Relaxed crystal structures

AgTlPo (Pnma), relaxed in r2SCAN+rVV10:
{"group": "Pnma", "cell": {"a": 8.536, "b": 5.001, "c": 8.242}, "sites": [["Tl", "4c", -0.0155, 0.25, 0.6836], ["Ag", "4c", 0.1666, 0.25, 0.0899], ["Po", "4c", 0.8061, 0.25, 0.0923]]}

RbAgPo (Pnma), relaxed in r2SCAN+rVV10:
{"group": "Pnma", "cell": {"a": 8.917, "b": 5.171, "c": 8.348}, "sites": [["Rb", "4c", -0.0111, 0.25, 0.6796], ["Ag", "4c", 0.165, 0.25, 0.0821], ["Po", "4c", 0.8125, 0.25, 0.1]]}

KAgPo (Pnma), relaxed in r2SCAN+rVV10:
{"group": "Pnma", "cell": {"a": 8.532, "b": 5.055, "c": 8.466}, "sites": [["K", "4c", -0.0054, 0.25, 0.6929], ["Ag", "4c", 0.1682, 0.25, 0.0815], ["Po", "4c", 0.7991, 0.25, 0.0972]]}

AgAuSe (Pnma), relaxed in r2SCAN+rVV10:
{"group": "Pnma", "cell": {"a": 7.615, "b": 4.982, "c": 6.896}, "sites": [["Au", "4c", 0.0408, 0.25, 0.2562], ["Ag", "4c", 0.3152, 0.25, 0.9079], ["Se", "4c", 0.2965, 0.25, 0.4752]]}

AgAuS (Pnma), relaxed in r2SCAN+rVV10:
{"group": "Pnma", "cell": {"a": 7.417, "b": 4.91, "c": 6.665}, "sites": [["Au", "4c", 0.0246, 0.25, 0.2564], ["Ag", "4c", 0.2866, 0.25, 0.8878], ["S", "4c", 0.28, 0.25, 0.4613]]}
